Relaxed structures from a DFT study of gaseous TaCl4(dmp); name: tetrachloro(3-dimethylaminopropyl)tantalum

They can include metastable forms and fragments. An ion may have rearranged or come apart. Learned potentials proposed many of the starting structures.

The neutral form of TaCl4(dmp) (5 C, 4 Cl, 12 H, 1 N and 1 Ta atoms, singlet), relaxed in ωB97X-D3(BJ):
23
pbc="F F F"
Ta 0.41 0.396 -1.838
Cl 2.356 1.414 -1.042
Cl -1.533 -0.769 -2.402
Cl -0.795 2.414 -1.892
Cl 1.332 0.099 -3.902
C 1.057 -1.489 -0.948
C 0.424 -1.831 0.393
C 0.4 -0.565 1.227
N -0.314 0.516 0.489
C -0.021 1.802 1.168
C -1.779 0.302 0.604
H 0.856 -2.258 -1.711
H 2.152 -1.406 -0.851
H -0.596 -2.219 0.248
H 0.981 -2.614 0.934
H -0.073 -0.702 2.216
H 1.43 -0.215 1.389
H -0.304 1.726 2.231
H -0.594 2.608 0.696
H 1.047 2.031 1.089
H -2.304 1.047 -0.005
H -2.081 0.407 1.659
H -2.051 -0.695 0.246

The cation of TaCl4(dmp) (5 C, 4 Cl, 12 H, 1 N and 1 Ta atoms, charge +1, doublet), relaxed in ωB97X-D3(BJ):
23
pbc="F F F"
Ta -1.725 0.151 -0.871
Cl -1.244 2.389 -0.744
Cl -1.541 -0.228 -3.06
Cl -3.917 0.545 -0.555
Cl -1.915 -1.997 -0.11
C -1.4 0.408 1.789
C 0.003 -0.078 1.936
C 0.945 0.439 0.853
N 0.585 -0.077 -0.509
C 1.376 0.703 -1.514
C 1.059 -1.49 -0.639
H -2.223 -0.217 2.153
H -1.587 1.488 1.789
H 0.377 0.306 2.907
H 0.033 -1.174 2.011
H 0.904 1.536 0.811
H 1.985 0.149 1.068
H 1.086 1.757 -1.5
H 1.205 0.288 -2.515
H 2.445 0.617 -1.269
H 0.675 -2.106 0.178
H 2.159 -1.5 -0.616
H 0.714 -1.909 -1.592

The anion of TaCl4(dmp) (5 C, 4 Cl, 12 H, 1 N and 1 Ta atoms, charge -1, doublet), relaxed in ωB97X-D3(BJ):
23
pbc="F F F"
Ta -0.691 1.741 -0.295
Cl 0.695 1.902 -2.296
Cl 1.001 2.926 0.964
Cl -2.124 1.459 1.653
Cl -2.19 3.333 -1.195
C -1.648 0.007 -1.27
C -0.805 -1.26 -1.203
C -0.229 -1.374 0.199
N 0.575 -0.174 0.536
C 0.797 -0.161 1.995
C 1.893 -0.246 -0.121
H -2.62 -0.143 -0.766
H -1.859 0.304 -2.311
H -1.376 -2.182 -1.427
H 0.009 -1.213 -1.946
H -1.06 -1.411 0.921
H 0.392 -2.282 0.342
H 1.276 -1.108 2.311
H 1.445 0.683 2.258
H -0.163 -0.035 2.508
H 2.456 -1.123 0.254
H 2.451 0.674 0.096
H 1.775 -0.314 -1.207

The neutral form of TaCl3(dmp) (5 C, 3 Cl, 12 H, 1 N and 1 Ta atoms, doublet), relaxed in ωB97X-D3(BJ):
22
pbc="F F F"
Ta 1.331 0.834 1.102
Cl 3.573 0.908 1.718
Cl 0.867 2.985 0.372
Cl 0.388 0.35 3.181
C 1.897 -0.43 -0.564
C 0.764 -0.856 -1.504
C -0.457 0.021 -1.262
N -0.706 0.118 0.199
C -1.066 -1.211 0.74
C -1.832 1.042 0.457
H 2.547 0.327 -1.057
H 2.576 -1.258 -0.307
H 1.053 -0.782 -2.566
H 0.505 -1.913 -1.34
H -0.269 1.045 -1.621
H -1.362 -0.359 -1.771
H -0.197 -1.881 0.727
H -1.395 -1.101 1.779
H -1.879 -1.659 0.141
H -1.63 2.01 -0.014
H -2.768 0.622 0.051
H -1.94 1.188 1.54

The cation of TaCl3(dmp) (5 C, 3 Cl, 12 H, 1 N and 1 Ta atoms, charge +1, singlet), relaxed in ωB97X-D3(BJ):
22
pbc="F F F"
Ta 0.842 0.358 1.657
Cl 2.705 0.152 2.9
Cl 0.521 2.573 1.64
Cl -0.489 -0.94 2.939
C 1.972 -0.23 -0.052
C 1.241 -0.226 -1.399
C -0.07 0.528 -1.242
N -0.729 0.061 0.018
C -1.09 -1.381 -0.125
C -1.982 0.831 0.25
H 2.717 0.593 0.001
H 2.552 -1.148 0.138
H 1.851 0.252 -2.182
H 1.058 -1.254 -1.743
H 0.107 1.61 -1.14
H -0.759 0.38 -2.089
H -0.199 -2.019 -0.061
H -1.782 -1.664 0.675
H -1.577 -1.538 -1.1
H -1.773 1.907 0.209
H -2.719 0.578 -0.528
H -2.398 0.575 1.234

The anion of TaCl3(dmp) (5 C, 3 Cl, 12 H, 1 N and 1 Ta atoms, charge -1, triplet), relaxed in ωB97X-D3(BJ):
22
pbc="F F F"
Ta 1.74 0.479 0.744
Cl 4.158 0.389 0.993
Cl 1.494 2.716 -0.166
Cl 1.238 -0.125 3.047
C 1.595 -0.813 -1.031
C 0.184 -0.954 -1.624
C -0.728 0.152 -1.094
N -0.626 0.254 0.378
C -1.137 -0.972 1.008
C -1.406 1.396 0.868
H 2.237 -0.207 -1.709
H 2.106 -1.791 -0.955
H 0.166 -0.907 -2.73
H -0.247 -1.938 -1.369
H -0.408 1.124 -1.499
H -1.789 -0.012 -1.385
H -0.478 -1.818 0.779
H -1.143 -0.842 2.096
H -2.163 -1.195 0.65
H -1.053 2.314 0.383
H -2.488 1.256 0.663
H -1.252 1.492 1.953
